Relaxed structures from a DFT study of an adatom of H on free-standing monolayer WS2 (2H) under 2% biaxial compression

They can include metastable forms and reference structures, such as a clean host or a free molecule. Learned potentials proposed many of the starting structures, and made any amorphous part.

A slab (HS72W36, net moment 1 μB), relaxed in rev-vdW-DF2:
109
Lattice="18.6587 0 0 -9.3293 16.1589 0 0 0 19" pbc="T T F"
S 6.214 1.796 7.34
S 9.324 1.796 7.33
S 12.435 1.798 7.325
S 15.547 1.805 7.316
S -1.55 4.481 7.345
S 4.661 4.488 7.345
S 7.77 4.491 7.337
S 10.881 4.493 7.33
S 13.993 4.495 7.329
S -3.107 7.182 7.338
S 0.003 7.179 7.344
S 3.11 7.181 7.347
S 6.218 7.185 7.345
S 9.326 7.186 7.34
S 12.438 7.186 7.336
S -4.666 9.877 7.341
S -1.553 9.874 7.341
S 1.559 9.874 7.344
S 10.882 9.879 7.345
S -3.112 12.568 7.341
S 0.001 12.566 7.338
S 3.119 12.568 7.345
S -4.67 15.261 7.345
S -1.559 15.26 7.336
S 1.549 15.259 7.329
S 4.655 15.258 7.316
S 0.002 1.778 7.366
S 3.104 1.793 7.352
S 1.553 4.481 7.352
S 4.67 9.88 7.352
S 7.774 9.881 7.352
S -6.226 12.572 7.351
S 6.236 12.575 7.366
S 9.322 12.578 7.37
S -7.787 15.262 7.37
S 7.79 15.252 7.372
W 6.221 0 8.938
W 9.329 0.001 8.93
W 12.434 0.001 8.923
W 15.529 0.012 8.888
W 4.664 2.693 8.944
W 7.773 2.694 8.933
W 10.881 2.695 8.925
W 13.99 2.697 8.923
W 17.097 2.681 8.943
W -0.001 5.385 8.945
W 3.109 5.386 8.946
W 6.219 5.387 8.94
W 9.328 5.387 8.933
W 12.438 5.386 8.929
W 15.547 5.385 8.934
W -4.664 8.078 8.936
W -1.554 8.078 8.939
W 1.555 8.079 8.944
W 4.665 8.08 8.946
W 7.774 8.08 8.944
W 10.885 8.079 8.938
W -6.219 10.772 8.945
W -3.108 10.772 8.939
W 0.001 10.773 8.939
W 3.11 10.774 8.945
W -4.663 13.465 8.945
W -1.554 13.466 8.936
W 1.555 13.468 8.934
W 4.672 13.477 8.943
W 3.115 0 8.951
W 1.554 2.689 8.956
W 6.223 10.775 8.956
W 9.332 10.768 8.951
W -7.77 13.463 8.964
W 7.783 13.473 8.99
W 9.327 16.147 8.99
S 6.224 1.796 10.536
S 9.331 1.797 10.528
S 12.436 1.797 10.519
S 15.536 1.781 10.522
S -1.563 4.484 10.536
S 1.554 4.492 10.546
S 4.667 4.489 10.542
S 7.777 4.487 10.534
S 10.884 4.486 10.528
S 13.991 4.485 10.528
S -3.111 7.178 10.534
S -0.003 7.182 10.541
S 3.109 7.182 10.543
S 6.22 7.18 10.542
S 9.332 7.177 10.536
S 12.441 7.177 10.533
S -4.661 9.87 10.537
S -1.554 9.874 10.537
S 1.553 9.877 10.541
S 4.661 9.874 10.546
S 10.89 9.866 10.543
S -3.104 12.567 10.537
S 0.002 12.571 10.534
S 3.11 12.577 10.536
S -4.654 15.26 10.544
S -1.55 15.262 10.533
S 1.556 15.266 10.528
S 4.671 15.28 10.522
S -0.005 1.81 10.561
S 3.116 1.797 10.55
S 7.777 9.869 10.55
S 9.344 12.55 10.564
S -6.208 12.561 10.551
S 6.205 12.565 10.561
S -7.751 15.258 10.564
S 7.853 15.216 10.685
H 8.761 14.691 11.684

A slab (HS72W36, charge -1), relaxed in rev-vdW-DF2:
109
Lattice="18.6587 0 0 -9.3293 16.1589 0 0 0 19" pbc="T T F"
S 6.211 1.794 7.34
S 9.321 1.797 7.323
S 12.432 1.8 7.308
S 15.547 1.813 7.284
S -1.547 4.481 7.333
S 4.66 4.487 7.345
S 7.769 4.492 7.335
S 10.879 4.495 7.323
S 13.993 4.499 7.315
S -3.108 7.185 7.331
S 0.003 7.181 7.339
S 3.111 7.181 7.346
S 6.218 7.187 7.345
S 9.326 7.189 7.34
S 12.437 7.188 7.333
S -4.669 9.88 7.342
S -1.555 9.875 7.337
S 1.557 9.873 7.339
S 10.881 9.883 7.346
S -3.116 12.569 7.342
S -0.002 12.565 7.331
S 3.12 12.565 7.333
S 7.81 15.24 7.341
S -4.674 15.26 7.346
S -1.562 15.259 7.333
S 1.546 15.257 7.315
S 4.649 15.254 7.284
S 0.004 1.766 7.363
S 3.102 1.788 7.353
S 1.551 4.475 7.351
S 4.674 9.885 7.351
S 7.776 9.886 7.353
S -6.231 12.575 7.358
S 6.247 12.58 7.363
S 9.316 12.59 7.386
S -7.8 15.261 7.385
W 15.546 0.002 8.83
W 9.331 0 8.922
W 12.438 -0.001 8.9
W 4.662 2.692 8.944
W 7.773 2.693 8.93
W 10.882 2.695 8.914
W 13.994 2.695 8.9
W 17.086 2.677 8.923
W -0.004 5.386 8.939
W 3.106 5.385 8.944
W 6.218 5.387 8.939
W 9.329 5.387 8.93
W 12.44 5.385 8.922
W 15.548 5.384 8.922
W -4.663 8.078 8.932
W -1.554 8.078 8.934
W 1.553 8.08 8.941
W 4.665 8.083 8.944
W 7.774 8.083 8.944
W 10.886 8.081 8.938
W -6.22 10.772 8.949
W -3.108 10.772 8.938
W 0.001 10.773 8.934
W 3.108 10.776 8.939
W -4.664 13.466 8.948
W -1.553 13.465 8.932
W 1.556 13.468 8.922
W 4.67 13.489 8.923
W -3.11 16.156 8.938
W 1.553 2.684 8.955
W 6.227 10.779 8.956
W 9.333 10.771 8.953
W -7.77 13.463 8.979
W 7.788 13.509 9.014
W 9.299 16.126 9.014
W -6.216 16.156 8.953
S 15.54 1.75 10.493
S 6.225 1.795 10.534
S 9.336 1.796 10.521
S 12.444 1.793 10.498
S -1.567 4.474 10.522
S 1.548 4.49 10.541
S 4.665 4.489 10.54
S 7.778 4.486 10.531
S 10.887 4.483 10.521
S 13.996 4.475 10.515
S -3.11 7.173 10.527
S -0.004 7.182 10.538
S 3.108 7.183 10.539
S 6.219 7.181 10.54
S 9.332 7.177 10.534
S 12.443 7.173 10.528
S -4.659 9.868 10.536
S -1.552 9.873 10.533
S 1.552 9.878 10.538
S 4.66 9.88 10.541
S 10.89 9.865 10.548
S -3.101 12.567 10.536
S 0.007 12.573 10.527
S 3.116 12.586 10.522
S -4.654 15.261 10.548
S -1.546 15.262 10.528
S 1.568 15.266 10.515
S 4.7 15.291 10.493
S -0.017 1.811 10.558
S 3.113 1.794 10.551
S 7.778 9.873 10.551
S -6.203 12.559 10.559
S 6.197 12.575 10.559
S 9.343 12.554 10.579
S -7.755 15.256 10.579
S 7.903 15.187 10.773
H 8.891 14.617 11.716
